Relaxed structures from a DFT study of an adlayer of atomic Cl on Si-terminated ZrSi2(021) (axes c < a < b)

They can include metastable forms and reference structures, such as a clean host or a free molecule. Learned potentials proposed many of the starting structures, and made any amorphous part.

A slab (Cl6Si36Zr18), relaxed in rev-vdW-DF2 with the first 30 atoms held:
60
Lattice="9.9472 0 0 -3.7619 9.2084 0 0 0 25" pbc="T T F"
Si 2.498 0.55 6
Si 4.559 3.619 6
Si 6.621 6.689 6
Si 7.399 1.712 6.352
Si -0.487 4.781 6.352
Si 1.575 7.851 6.352
Zr 9.669 0.187 7.045
Zr 1.783 3.256 7.045
Zr 3.845 6.326 7.045
Zr 4.782 1.242 7.301
Zr 6.844 4.311 7.301
Zr -1.041 7.381 7.301
Si -0.833 2.787 7.994
Si 1.229 5.856 7.994
Si 3.291 8.926 7.994
Si 2.007 0.879 8.345
Si 4.068 3.949 8.345
Si 6.13 7.018 8.345
Si 5.917 2.707 9.291
Si -1.969 5.777 9.291
Si 0.093 8.846 9.291
Si 8.756 0.8 9.642
Si 0.871 3.869 9.642
Si 2.932 6.939 9.642
Zr 3.141 2.345 10.335
Zr 5.202 5.414 10.335
Zr -2.683 8.484 10.335
Zr 6.14 0.33 10.591
Zr 8.202 3.4 10.591
Zr 0.316 6.469 10.591
Si 0.501 1.895 11.239
Si 2.561 4.954 11.226
Si 4.62 8.037 11.236
Si -2.419 6.081 11.65
Si 5.466 3.003 11.665
Si -0.355 9.161 11.667
Si 7.305 1.783 12.593
Si -0.576 4.856 12.566
Si 1.486 7.917 12.556
Si 4.316 6.005 12.943
Si 2.283 2.887 12.986
Si -3.576 9.057 12.955
Zr 6.715 4.388 13.659
Zr -1.161 7.451 13.669
Zr 4.648 1.305 13.759
Zr 1.735 5.491 13.816
Zr -0.333 2.448 13.865
Zr 3.784 8.603 13.908
Si 1.955 0.83 14.33
Si 4.054 3.98 14.281
Si 6.096 7.004 14.286
Si 1.302 7.987 14.894
Si 7.162 1.947 14.999
Si -0.702 4.974 14.954
Cl 0.848 1.53 16.077
Cl 3.003 4.704 16.051
Cl 5.054 7.708 16.086
Cl 4.179 1.46 16.28
Cl 6.621 3.653 16.382
Cl -1.332 6.576 16.394

A slab (Cl7Si36Zr18), relaxed in rev-vdW-DF2 with the first 30 atoms held:
61
Lattice="9.9472 0 0 -3.7619 9.2084 0 0 0 25" pbc="T T F"
Si 2.498 0.55 6
Si 4.559 3.619 6
Si 6.621 6.689 6
Si 7.399 1.712 6.352
Si -0.487 4.781 6.352
Si 1.575 7.851 6.352
Zr 9.669 0.187 7.045
Zr 1.783 3.256 7.045
Zr 3.845 6.326 7.045
Zr 4.782 1.242 7.301
Zr 6.844 4.311 7.301
Zr -1.041 7.381 7.301
Si -0.833 2.787 7.994
Si 1.229 5.856 7.994
Si 3.291 8.926 7.994
Si 2.007 0.879 8.345
Si 4.068 3.949 8.345
Si 6.13 7.018 8.345
Si 5.917 2.707 9.291
Si -1.969 5.777 9.291
Si 0.093 8.846 9.291
Si 8.756 0.8 9.642
Si 0.871 3.869 9.642
Si 2.932 6.939 9.642
Zr 3.141 2.345 10.335
Zr 5.202 5.414 10.335
Zr -2.683 8.484 10.335
Zr 6.14 0.33 10.591
Zr 8.202 3.4 10.591
Zr 0.316 6.469 10.591
Si 0.49 1.898 11.275
Si 2.556 4.962 11.272
Si 4.62 8.036 11.272
Si 5.479 2.973 11.607
Si -2.38 6.081 11.607
Si -0.337 9.135 11.594
Si 1.498 7.902 12.588
Si 7.278 1.792 12.674
Si -0.607 4.863 12.674
Si 4.306 6.017 12.937
Si 2.254 2.938 12.978
Si -3.568 9.08 12.978
Zr 4.6 1.321 13.546
Zr 6.614 4.466 13.463
Zr -1.184 7.52 13.546
Zr -0.354 2.465 13.968
Zr 1.685 5.544 13.953
Zr 3.753 8.621 13.953
Si 2.017 0.872 14.283
Si 4.069 3.953 14.308
Si 6.127 7.016 14.309
Si 1.179 8.116 14.93
Si 6.141 2.667 15.395
Si -1.847 5.585 15.395
Cl 8.066 1.342 15.835
Cl 0.108 4.304 15.836
Cl 3.174 4.761 16.102
Cl 5.039 7.539 16.102
Cl 1.307 1.349 16.232
Cl 5.693 2.86 17.431
Cl -2.195 5.926 17.431

A slab (Cl7Si36Zr18), relaxed in rev-vdW-DF2 with the first 30 atoms held:
61
Lattice="9.9472 0 0 -3.7619 9.2084 0 0 0 25" pbc="T T F"
Si 2.498 0.55 6
Si 4.559 3.619 6
Si 6.621 6.689 6
Si 7.399 1.712 6.352
Si -0.487 4.781 6.352
Si 1.575 7.851 6.352
Zr 9.669 0.187 7.045
Zr 1.783 3.256 7.045
Zr 3.845 6.326 7.045
Zr 4.782 1.242 7.301
Zr 6.844 4.311 7.301
Zr -1.041 7.381 7.301
Si -0.833 2.787 7.994
Si 1.229 5.856 7.994
Si 3.291 8.926 7.994
Si 2.007 0.879 8.345
Si 4.068 3.949 8.345
Si 6.13 7.018 8.345
Si 5.917 2.707 9.291
Si -1.969 5.777 9.291
Si 0.093 8.846 9.291
Si 8.756 0.8 9.642
Si 0.871 3.869 9.642
Si 2.932 6.939 9.642
Zr 3.141 2.345 10.335
Zr 5.202 5.414 10.335
Zr -2.683 8.484 10.335
Zr 6.14 0.33 10.591
Zr 8.202 3.4 10.591
Zr 0.316 6.469 10.591
Si 4.617 8.032 11.239
Si 0.501 1.899 11.27
Si 2.551 4.959 11.265
Si 5.449 2.966 11.632
Si -2.403 6.068 11.619
Si -0.309 9.178 11.634
Si 7.306 1.777 12.583
Si 1.474 7.926 12.594
Si -0.642 4.882 12.7
Si 4.314 6.03 12.93
Si -3.588 9.08 12.948
Si 2.271 2.922 13.02
Zr 6.65 4.399 13.532
Zr -1.193 7.526 13.527
Zr 4.639 1.332 13.792
Zr 1.713 5.553 13.914
Zr 3.715 8.613 13.895
Zr -0.337 2.475 13.96
Si 1.958 0.818 14.321
Si 4.084 4.021 14.313
Si 6.124 7.028 14.334
Si 7.107 2.018 14.926
Si 1.171 7.948 15.108
Si -1.787 5.705 15.439
Cl 0.17 4.354 15.804
Cl 0.836 1.278 16.105
Cl 3.258 4.941 16.074
Cl 5.006 7.765 16.061
Cl 4.126 1.794 16.232
Cl 1.121 7.89 17.223
Cl -2.237 5.877 17.473

A slab (Cl7Si36Zr18), relaxed in rev-vdW-DF2 with the first 30 atoms held:
61
Lattice="9.9472 0 0 -3.7619 9.2084 0 0 0 25" pbc="T T F"
Si 2.498 0.55 6
Si 4.559 3.619 6
Si 6.621 6.689 6
Si 7.399 1.712 6.352
Si -0.487 4.781 6.352
Si 1.575 7.851 6.352
Zr 9.669 0.187 7.045
Zr 1.783 3.256 7.045
Zr 3.845 6.326 7.045
Zr 4.782 1.242 7.301
Zr 6.844 4.311 7.301
Zr -1.041 7.381 7.301
Si -0.833 2.787 7.994
Si 1.229 5.856 7.994
Si 3.291 8.926 7.994
Si 2.007 0.879 8.345
Si 4.068 3.949 8.345
Si 6.13 7.018 8.345
Si 5.917 2.707 9.291
Si -1.969 5.777 9.291
Si 0.093 8.846 9.291
Si 8.756 0.8 9.642
Si 0.871 3.869 9.642
Si 2.932 6.939 9.642
Zr 3.141 2.345 10.335
Zr 5.202 5.414 10.335
Zr -2.683 8.484 10.335
Zr 6.14 0.33 10.591
Zr 8.202 3.4 10.591
Zr 0.316 6.469 10.591
Si 0.492 1.895 11.219
Si 2.559 4.963 11.229
Si 4.617 8.036 11.219
Si 5.469 3.008 11.671
Si -2.432 6.082 11.665
Si -0.365 9.16 11.665
Si 7.265 1.802 12.598
Si -0.604 4.864 12.57
Si 1.454 7.928 12.57
Si -3.57 9.079 12.941
Si 2.258 2.941 12.967
Si 4.316 6.006 12.967
Zr 4.646 1.333 13.783
Zr -0.367 2.44 13.843
Zr 6.709 4.404 13.783
Zr -1.176 7.472 13.755
Zr 3.788 8.626 13.843
Zr 1.717 5.528 13.874
Si 1.956 0.91 14.3
Si 4.029 3.975 14.311
Si 6.083 7.053 14.3
Si -0.742 4.941 14.92
Si 1.331 8.027 14.92
Si 7.237 1.82 15.121
Cl 0.849 1.59 16.032
Cl 5.035 7.821 16.032
Cl 2.945 4.704 16.055
Cl 4.169 1.548 16.258
Cl 6.33 4.764 16.258
Cl -1.488 7.682 16.283
Cl 7.347 1.746 17.216

A slab (Cl8Si36Zr18), relaxed in rev-vdW-DF2 with the first 30 atoms held:
62
Lattice="9.9472 0 0 -3.7619 9.2084 0 0 0 25" pbc="T T F"
Si 2.498 0.55 6
Si 4.559 3.619 6
Si 6.621 6.689 6
Si 7.399 1.712 6.352
Si -0.487 4.781 6.352
Si 1.575 7.851 6.352
Zr 9.669 0.187 7.045
Zr 1.783 3.256 7.045
Zr 3.845 6.326 7.045
Zr 4.782 1.242 7.301
Zr 6.844 4.311 7.301
Zr -1.041 7.381 7.301
Si -0.833 2.787 7.994
Si 1.229 5.856 7.994
Si 3.291 8.926 7.994
Si 2.007 0.879 8.345
Si 4.068 3.949 8.345
Si 6.13 7.018 8.345
Si 5.917 2.707 9.291
Si -1.969 5.777 9.291
Si 0.093 8.846 9.291
Si 8.756 0.8 9.642
Si 0.871 3.869 9.642
Si 2.932 6.939 9.642
Zr 3.141 2.345 10.335
Zr 5.202 5.414 10.335
Zr -2.683 8.484 10.335
Zr 6.14 0.33 10.591
Zr 8.202 3.4 10.591
Zr 0.316 6.469 10.591
Si 0.489 1.902 11.27
Si 2.548 4.958 11.254
Si 4.619 8.035 11.258
Si 5.489 2.994 11.609
Si -2.376 6.075 11.614
Si -0.366 9.118 11.589
Si 1.496 7.897 12.556
Si 7.285 1.821 12.673
Si -0.638 4.881 12.724
Si 4.279 6 12.932
Si 2.249 2.951 12.955
Si -3.568 9.092 12.973
Zr 4.59 1.31 13.49
Zr 6.637 4.479 13.57
Zr -1.189 7.52 13.589
Zr 1.687 5.538 13.941
Zr 3.765 8.636 13.93
Zr -0.344 2.459 13.976
Si 2.027 0.892 14.245
Si 6.047 7.006 14.239
Si 4.064 3.933 14.309
Si 1.247 8.12 14.878
Si 6.019 2.499 15.389
Cl 8.039 1.338 15.849
Cl 0.079 4.361 15.882
Si 7.797 5.101 15.87
Cl 3.147 4.74 16.101
Cl 5.051 7.537 16.096
Cl 1.266 1.411 16.173
Cl -1.467 7.194 16.277
Cl 5.284 2.305 17.348
Cl 7.478 4.689 17.887

A slab (Cl8Si36Zr18), relaxed in rev-vdW-DF2 with the first 30 atoms held:
62
Lattice="9.9472 0 0 -3.7619 9.2084 0 0 0 25" pbc="T T F"
Si 2.498 0.55 6
Si 4.559 3.619 6
Si 6.621 6.689 6
Si 7.399 1.712 6.352
Si -0.487 4.781 6.352
Si 1.575 7.851 6.352
Zr 9.669 0.187 7.045
Zr 1.783 3.256 7.045
Zr 3.845 6.326 7.045
Zr 4.782 1.242 7.301
Zr 6.844 4.311 7.301
Zr -1.041 7.381 7.301
Si -0.833 2.787 7.994
Si 1.229 5.856 7.994
Si 3.291 8.926 7.994
Si 2.007 0.879 8.345
Si 4.068 3.949 8.345
Si 6.13 7.018 8.345
Si 5.917 2.707 9.291
Si -1.969 5.777 9.291
Si 0.093 8.846 9.291
Si 8.756 0.8 9.642
Si 0.871 3.869 9.642
Si 2.932 6.939 9.642
Zr 3.141 2.345 10.335
Zr 5.202 5.414 10.335
Zr -2.683 8.484 10.335
Zr 6.14 0.33 10.591
Zr 8.202 3.4 10.591
Zr 0.316 6.469 10.591
Si 2.555 4.965 11.239
Si 0.49 1.886 11.27
Si 4.625 8.042 11.27
Si 5.482 2.999 11.622
Si -2.367 6.104 11.638
Si -0.36 9.091 11.638
Si -0.587 4.852 12.602
Si 1.471 7.917 12.602
Si 7.25 1.812 12.696
Si 2.247 2.957 12.938
Si 4.298 6.01 12.938
Si -3.546 9.064 13.033
Zr 4.597 1.327 13.529
Zr 6.696 4.452 13.529
Zr -1.178 7.472 13.795
Zr -0.35 2.485 13.93
Zr 1.662 5.566 13.891
Zr 3.752 8.592 13.93
Si 2.038 0.948 14.332
Si 4.056 3.957 14.325
Si 6.078 6.964 14.332
Si -0.875 4.9 15.115
Si 1.317 8.164 15.115
Si 6.149 2.553 15.432
Cl 8.07 1.261 15.813
Cl 1.203 1.887 16.081
Cl 2.95 4.7 16.053
Cl 4.892 7.381 16.081
Cl -1.845 7.919 16.189
Cl -0.923 4.845 17.225
Cl 1.348 8.246 17.224
Cl 5.717 2.852 17.449

A slab (Cl8Si36Zr18), relaxed in rev-vdW-DF2 with the first 30 atoms held:
62
Lattice="9.9472 0 0 -3.7619 9.2084 0 0 0 25" pbc="T T F"
Si 2.498 0.55 6
Si 4.559 3.619 6
Si 6.621 6.689 6
Si 7.399 1.712 6.352
Si -0.487 4.781 6.352
Si 1.575 7.851 6.352
Zr 9.669 0.187 7.045
Zr 1.783 3.256 7.045
Zr 3.845 6.326 7.045
Zr 4.782 1.242 7.301
Zr 6.844 4.311 7.301
Zr -1.041 7.381 7.301
Si -0.833 2.787 7.994
Si 1.229 5.856 7.994
Si 3.291 8.926 7.994
Si 2.007 0.879 8.345
Si 4.068 3.949 8.345
Si 6.13 7.018 8.345
Si 5.917 2.707 9.291
Si -1.969 5.777 9.291
Si 0.093 8.846 9.291
Si 8.756 0.8 9.642
Si 0.871 3.869 9.642
Si 2.932 6.939 9.642
Zr 3.141 2.345 10.335
Zr 5.202 5.414 10.335
Zr -2.683 8.484 10.335
Zr 6.14 0.33 10.591
Zr 8.202 3.4 10.591
Zr 0.316 6.469 10.591
Si 0.491 1.897 11.28
Si 2.552 4.964 11.274
Si 4.617 8.038 11.274
Si 5.483 2.973 11.608
Si -2.379 6.078 11.608
Si -0.323 9.126 11.601
Si 1.496 7.904 12.594
Si 7.286 1.792 12.679
Si -0.604 4.856 12.679
Si 4.312 6.013 12.94
Si 2.253 2.926 12.996
Si -3.556 9.086 12.995
Zr 4.612 1.314 13.535
Zr 6.628 4.457 13.467
Zr -1.172 7.512 13.536
Zr -0.353 2.464 13.983
Zr 1.691 5.574 13.954
Zr 3.727 8.605 13.954
Si 2.051 0.85 14.314
Si 4.071 3.946 14.308
Si 6.134 7.017 14.308
Si 1.185 8.114 15.096
Si 6.168 2.628 15.402
Si -1.8 5.573 15.402
Cl 8.075 1.332 15.852
Cl 0.121 4.299 15.851
Cl 3.185 4.767 16.097
Cl 5.039 7.527 16.097
Cl 1.312 1.347 16.242
Cl 0.947 8.274 17.203
Cl 5.707 2.852 17.424
Cl -2.188 5.907 17.424

A slab (Cl9Si36Zr18), relaxed in rev-vdW-DF2 with the first 30 atoms held:
63
Lattice="9.9472 0 0 -3.7619 9.2084 0 0 0 25" pbc="T T F"
Si 2.498 0.55 6
Si 4.559 3.619 6
Si 6.621 6.689 6
Si 7.399 1.712 6.352
Si -0.487 4.781 6.352
Si 1.575 7.851 6.352
Zr 9.669 0.187 7.045
Zr 1.783 3.256 7.045
Zr 3.845 6.326 7.045
Zr 4.782 1.242 7.301
Zr 6.844 4.311 7.301
Zr -1.041 7.381 7.301
Si -0.833 2.787 7.994
Si 1.229 5.856 7.994
Si 3.291 8.926 7.994
Si 2.007 0.879 8.345
Si 4.068 3.949 8.345
Si 6.13 7.018 8.345
Si 5.917 2.707 9.291
Si -1.969 5.777 9.291
Si 0.093 8.846 9.291
Si 8.756 0.8 9.642
Si 0.871 3.869 9.642
Si 2.932 6.939 9.642
Zr 3.141 2.345 10.335
Zr 5.202 5.414 10.335
Zr -2.683 8.484 10.335
Zr 6.14 0.33 10.591
Zr 8.202 3.4 10.591
Zr 0.316 6.469 10.591
Si 0.49 1.898 11.275
Si 2.552 4.967 11.275
Si 4.614 8.037 11.275
Si 5.501 2.986 11.593
Si -2.385 6.056 11.593
Si -0.323 9.125 11.593
Si 7.286 1.787 12.683
Si -0.6 4.857 12.682
Si 1.462 7.926 12.682
Si 2.24 2.948 12.95
Si 4.302 6.018 12.95
Si -3.583 9.087 12.951
Zr 4.571 1.382 13.48
Zr 6.632 4.451 13.481
Zr -1.253 7.521 13.48
Zr -0.363 2.472 13.988
Zr 1.699 5.541 13.988
Zr 3.76 8.61 13.988
Si 2.009 0.876 14.271
Si 4.07 3.946 14.27
Si 6.132 7.015 14.271
Si 6.103 2.581 15.404
Si -1.784 5.652 15.403
Si 0.277 8.721 15.403
Cl 7.997 1.311 15.861
Cl 0.113 4.38 15.861
Cl 2.174 7.449 15.861
Cl 1.14 1.462 16.132
Cl 3.205 4.532 16.132
Cl 5.265 7.602 16.132
Cl 5.71 2.841 17.442
Cl -2.175 5.91 17.442
Cl -0.113 8.98 17.442

A slab (Cl9Si36Zr18), relaxed in rev-vdW-DF2 with the first 30 atoms held:
63
Lattice="9.9472 0 0 -3.7619 9.2084 0 0 0 25" pbc="T T F"
Si 2.498 0.55 6
Si 4.559 3.619 6
Si 6.621 6.689 6
Si 7.399 1.712 6.352
Si -0.487 4.781 6.352
Si 1.575 7.851 6.352
Zr 9.669 0.187 7.045
Zr 1.783 3.256 7.045
Zr 3.845 6.326 7.045
Zr 4.782 1.242 7.301
Zr 6.844 4.311 7.301
Zr -1.041 7.381 7.301
Si -0.833 2.787 7.994
Si 1.229 5.856 7.994
Si 3.291 8.926 7.994
Si 2.007 0.879 8.345
Si 4.068 3.949 8.345
Si 6.13 7.018 8.345
Si 5.917 2.707 9.291
Si -1.969 5.777 9.291
Si 0.093 8.846 9.291
Si 8.756 0.8 9.642
Si 0.871 3.869 9.642
Si 2.932 6.939 9.642
Zr 3.141 2.345 10.335
Zr 5.202 5.414 10.335
Zr -2.683 8.484 10.335
Zr 6.14 0.33 10.591
Zr 8.202 3.4 10.591
Zr 0.316 6.469 10.591
Si 2.532 4.942 11.25
Si 4.63 8.065 11.25
Si 0.516 1.881 11.278
Si 5.439 2.971 11.629
Si -2.393 6.12 11.629
Si -0.364 9.153 11.656
Si 1.434 7.945 12.598
Si 7.235 1.821 12.665
Si -0.65 4.892 12.665
Si 2.233 2.965 12.943
Si 4.229 6.068 12.858
Si -3.6 9.089 12.943
Zr 6.6 4.476 13.498
Zr 4.547 1.361 13.709
Zr -1.241 7.553 13.709
Zr -0.378 2.481 13.843
Zr 1.658 5.596 13.918
Zr 3.693 8.627 13.918
Si 4.018 4.09 14.239
Si 5.98 7.011 14.239
Si 1.851 0.985 14.516
Si 1.244 8.074 15.115
Si 6.5 2.62 15.434
Si -1.667 5.27 15.434
Cl 8.316 1.3 15.838
Cl 0.242 4.088 15.838
Cl 3.36 1.764 16.056
Cl 3.184 4.914 16.054
Cl 4.902 7.472 16.054
Cl -2.062 8.501 16.056
Cl 1.219 8.09 17.246
Cl 6.033 2.823 17.461
Cl -2.032 5.626 17.461

A slab (Cl9Si36Zr18), relaxed in rev-vdW-DF2 with the first 30 atoms held:
63
Lattice="9.9472 0 0 -3.7619 9.2084 0 0 0 25" pbc="T T F"
Si 2.498 0.55 6
Si 4.559 3.619 6
Si 6.621 6.689 6
Si 7.399 1.712 6.352
Si -0.487 4.781 6.352
Si 1.575 7.851 6.352
Zr 9.669 0.187 7.045
Zr 1.783 3.256 7.045
Zr 3.845 6.326 7.045
Zr 4.782 1.242 7.301
Zr 6.844 4.311 7.301
Zr -1.041 7.381 7.301
Si -0.833 2.787 7.994
Si 1.229 5.856 7.994
Si 3.291 8.926 7.994
Si 2.007 0.879 8.345
Si 4.068 3.949 8.345
Si 6.13 7.018 8.345
Si 5.917 2.707 9.291
Si -1.969 5.777 9.291
Si 0.093 8.846 9.291
Si 8.756 0.8 9.642
Si 0.871 3.869 9.642
Si 2.932 6.939 9.642
Zr 3.141 2.345 10.335
Zr 5.202 5.414 10.335
Zr -2.683 8.484 10.335
Zr 6.14 0.33 10.591
Zr 8.202 3.4 10.591
Zr 0.316 6.469 10.591
Si 0.496 1.894 11.212
Si 2.558 4.963 11.212
Si 4.62 8.033 11.212
Si 5.475 3.004 11.672
Si -2.411 6.074 11.672
Si -0.349 9.143 11.672
Si 7.266 1.801 12.614
Si -0.62 4.87 12.614
Si 1.442 7.94 12.614
Si 2.267 2.932 12.956
Si 4.329 6.001 12.956
Si -3.556 9.07 12.956
Zr 4.657 1.326 13.79
Zr -0.348 2.461 13.823
Zr 6.719 4.395 13.79
Zr 1.714 5.53 13.823
Zr -1.166 7.465 13.79
Zr 3.776 8.6 13.823
Si 1.963 0.909 14.298
Si 4.025 3.978 14.298
Si 6.086 7.048 14.298
Si 7.267 1.801 15.134
Si -0.619 4.87 15.134
Si 1.443 7.939 15.134
Cl 0.871 1.642 16.01
Cl 2.932 4.712 16.01
Cl 4.994 7.781 16.01
Cl 4.168 1.655 16.215
Cl 6.23 4.724 16.215
Cl -1.656 7.794 16.215
Cl 7.345 1.748 17.217
Cl -0.54 4.817 17.217
Cl 1.522 7.886 17.217

A slab (Cl9Si36Zr18), relaxed in rev-vdW-DF2 with the first 30 atoms held:
63
Lattice="9.9472 0 0 -3.7619 9.2084 0 0 0 25" pbc="T T F"
Si 2.498 0.55 6
Si 4.559 3.619 6
Si 6.621 6.689 6
Si 7.399 1.712 6.352
Si -0.487 4.781 6.352
Si 1.575 7.851 6.352
Zr 9.669 0.187 7.045
Zr 1.783 3.256 7.045
Zr 3.845 6.326 7.045
Zr 4.782 1.242 7.301
Zr 6.844 4.311 7.301
Zr -1.041 7.381 7.301
Si -0.833 2.787 7.994
Si 1.229 5.856 7.994
Si 3.291 8.926 7.994
Si 2.007 0.879 8.345
Si 4.068 3.949 8.345
Si 6.13 7.018 8.345
Si 5.917 2.707 9.291
Si -1.969 5.777 9.291
Si 0.093 8.846 9.291
Si 8.756 0.8 9.642
Si 0.871 3.869 9.642
Si 2.932 6.939 9.642
Zr 3.141 2.345 10.335
Zr 5.202 5.414 10.335
Zr -2.683 8.484 10.335
Zr 6.14 0.33 10.591
Zr 8.202 3.4 10.591
Zr 0.316 6.469 10.591
Si 0.511 1.887 11.266
Si 2.562 4.962 11.272
Si 4.622 8.036 11.264
Si 5.45 2.99 11.598
Si -2.402 6.104 11.61
Si -0.348 9.149 11.611
Si -0.56 4.836 12.53
Si 7.237 1.802 12.613
Si 1.387 7.976 12.693
Si 2.257 2.975 13.014
Si 4.282 6.018 13.005
Si -3.575 9.1 13.009
Zr 6.609 4.464 13.469
Zr 4.563 1.387 13.61
Zr -1.247 7.554 13.593
Zr -0.413 2.495 13.804
Zr 3.721 8.639 13.832
Zr 1.652 5.577 13.851
Si 1.928 0.994 14.432
Si 4.029 4.004 14.439
Si 6.053 7.061 14.359
Si -1.242 5.16 14.81
Si 6.441 2.504 15.313
Cl 8.29 1.109 15.754
Cl 2.436 7.36 15.79
Si 4.608 0.01 15.881
Cl 0.368 4.16 15.892
Cl -0.726 7.687 16.282
Cl 5.789 7.218 16.448
Cl 1.559 1.273 16.516
Cl 3.517 4.352 16.461
Cl 6.556 3.304 17.264
Cl 5.034 0.389 17.879

A slab (Cl10Si36Zr18), relaxed in rev-vdW-DF2 with the first 30 atoms held:
64
Lattice="9.9472 0 0 -3.7619 9.2084 0 0 0 25" pbc="T T F"
Si 2.498 0.55 6
Si 4.559 3.619 6
Si 6.621 6.689 6
Si 7.399 1.712 6.352
Si -0.487 4.781 6.352
Si 1.575 7.851 6.352
Zr 9.669 0.187 7.045
Zr 1.783 3.256 7.045
Zr 3.845 6.326 7.045
Zr 4.782 1.242 7.301
Zr 6.844 4.311 7.301
Zr -1.041 7.381 7.301
Si -0.833 2.787 7.994
Si 1.229 5.856 7.994
Si 3.291 8.926 7.994
Si 2.007 0.879 8.345
Si 4.068 3.949 8.345
Si 6.13 7.018 8.345
Si 5.917 2.707 9.291
Si -1.969 5.777 9.291
Si 0.093 8.846 9.291
Si 8.756 0.8 9.642
Si 0.871 3.869 9.642
Si 2.932 6.939 9.642
Zr 3.141 2.345 10.335
Zr 5.202 5.414 10.335
Zr -2.683 8.484 10.335
Zr 6.14 0.33 10.591
Zr 8.202 3.4 10.591
Zr 0.316 6.469 10.591
Si 0.49 1.899 11.261
Si 2.553 4.969 11.261
Si 4.612 8.04 11.257
Si 5.503 2.983 11.595
Si -2.395 6.035 11.58
Si -0.32 9.143 11.59
Si 7.258 1.819 12.734
Si -0.601 4.855 12.666
Si 1.448 7.938 12.691
Si 2.243 2.958 12.943
Si 4.291 6.053 12.932
Si -3.606 9.101 12.931
Zr 4.558 1.39 13.485
Zr -1.269 7.525 13.473
Zr 6.642 4.454 13.572
Zr -0.342 2.48 13.972
Zr 1.704 5.538 13.962
Zr 3.757 8.62 13.975
Si 1.988 0.866 14.222
Si 4.073 4.007 14.208
Si 6.111 7.036 14.261
Si -1.779 5.731 15.436
Si -0.099 8.081 15.623
Cl 8.034 1.331 15.867
Si 6.502 3.1 15.857
Cl 0.106 4.41 15.892
Cl 2.112 7.482 15.891
Cl 1.22 1.484 16.127
Cl 4.89 1.578 16.081
Cl 3.239 4.517 16.128
Cl 5.196 7.633 16.111
Cl -2.224 6.107 17.439
Cl -0.319 8.56 17.626
Cl 6.612 3.277 17.946

A slab (Cl10Si36Zr18), relaxed in rev-vdW-DF2 with the first 30 atoms held:
64
Lattice="9.9472 0 0 -3.7619 9.2084 0 0 0 25" pbc="T T F"
Si 2.498 0.55 6
Si 4.559 3.619 6
Si 6.621 6.689 6
Si 7.399 1.712 6.352
Si -0.487 4.781 6.352
Si 1.575 7.851 6.352
Zr 9.669 0.187 7.045
Zr 1.783 3.256 7.045
Zr 3.845 6.326 7.045
Zr 4.782 1.242 7.301
Zr 6.844 4.311 7.301
Zr -1.041 7.381 7.301
Si -0.833 2.787 7.994
Si 1.229 5.856 7.994
Si 3.291 8.926 7.994
Si 2.007 0.879 8.345
Si 4.068 3.949 8.345
Si 6.13 7.018 8.345
Si 5.917 2.707 9.291
Si -1.969 5.777 9.291
Si 0.093 8.846 9.291
Si 8.756 0.8 9.642
Si 0.871 3.869 9.642
Si 2.932 6.939 9.642
Zr 3.141 2.345 10.335
Zr 5.202 5.414 10.335
Zr -2.683 8.484 10.335
Zr 6.14 0.33 10.591
Zr 8.202 3.4 10.591
Zr 0.316 6.469 10.591
Si 2.537 4.941 11.225
Si 4.626 8.056 11.239
Si 0.501 1.874 11.261
Si 5.452 2.991 11.649
Si -0.344 9.159 11.643
Si -2.429 6.111 11.664
Si -0.645 4.876 12.615
Si 1.455 7.94 12.588
Si 7.165 1.848 12.745
Si 2.195 2.941 12.904
Si 4.258 6.059 12.857
Si -3.607 9.099 12.913
Zr 6.618 4.479 13.637
Zr -1.229 7.583 13.685
Zr 4.538 1.342 13.8
Zr -0.407 2.483 13.815
Zr 1.661 5.577 13.86
Zr 3.726 8.594 13.88
Si 3.959 4.042 14.15
Si 6.013 7.042 14.22
Si 1.801 0.973 14.478
Si 1.256 8.052 15.096
Si -1.224 5.367 15.297
Cl 0.451 3.972 15.776
Cl 8.316 1.368 15.866
Si 6.076 1.821 16.014
Cl 3.237 5.003 15.952
Cl 4.932 7.517 16.037
Cl -2.052 8.505 16.031
Cl 3.2 1.858 16.127
Cl 6.231 3.979 16.301
Cl 1.234 7.663 17.181
Cl -1.496 5.751 17.37
Cl 5.975 1.406 18.05

A slab (Cl11Si36Zr18), relaxed in rev-vdW-DF2 with the first 30 atoms held:
65
Lattice="9.9472 0 0 -3.7619 9.2084 0 0 0 25" pbc="T T F"
Si 2.498 0.55 6
Si 4.559 3.619 6
Si 6.621 6.689 6
Si 7.399 1.712 6.352
Si -0.487 4.781 6.352
Si 1.575 7.851 6.352
Zr 9.669 0.187 7.045
Zr 1.783 3.256 7.045
Zr 3.845 6.326 7.045
Zr 4.782 1.242 7.301
Zr 6.844 4.311 7.301
Zr -1.041 7.381 7.301
Si -0.833 2.787 7.994
Si 1.229 5.856 7.994
Si 3.291 8.926 7.994
Si 2.007 0.879 8.345
Si 4.068 3.949 8.345
Si 6.13 7.018 8.345
Si 5.917 2.707 9.291
Si -1.969 5.777 9.291
Si 0.093 8.846 9.291
Si 8.756 0.8 9.642
Si 0.871 3.869 9.642
Si 2.932 6.939 9.642
Zr 3.141 2.345 10.335
Zr 5.202 5.414 10.335
Zr -2.683 8.484 10.335
Zr 6.14 0.33 10.591
Zr 8.202 3.4 10.591
Zr 0.316 6.469 10.591
Si 0.528 1.888 11.243
Si 4.616 8.047 11.223
Si 2.553 4.944 11.257
Si 5.42 3.018 11.637
Si -2.418 6.12 11.636
Si -0.382 9.155 11.667
Si -0.664 4.918 12.615
Si 7.193 1.867 12.683
Si 1.35 7.952 12.713
Si 2.243 2.979 12.888
Si 4.199 6.055 12.89
Si -3.646 9.088 12.88
Zr 6.593 4.465 13.594
Zr 4.475 1.449 13.667
Zr -0.38 2.523 13.739
Zr 1.614 5.511 13.833
Zr -1.313 7.588 13.824
Zr 3.735 8.657 13.835
Si 5.931 7.024 14.228
Si 1.787 1.019 14.392
Si 3.941 4.184 14.483
Si -1.474 5.298 15.43
Cl 5.773 0.264 15.665
Cl 0.43 3.995 15.728
Si 6.835 3.056 15.809
Cl 8.509 1.502 15.868
Cl 3.114 1.904 15.998
Cl 4.748 7.572 15.98
Si 0.325 7.864 16.014
Cl -2.442 8.673 16.067
Cl 1.923 6.47 16.35
Cl 4.265 4.597 16.587
Cl -1.747 5.639 17.505
Cl 6.531 2.77 17.854
Cl 0.12 8.442 18.015
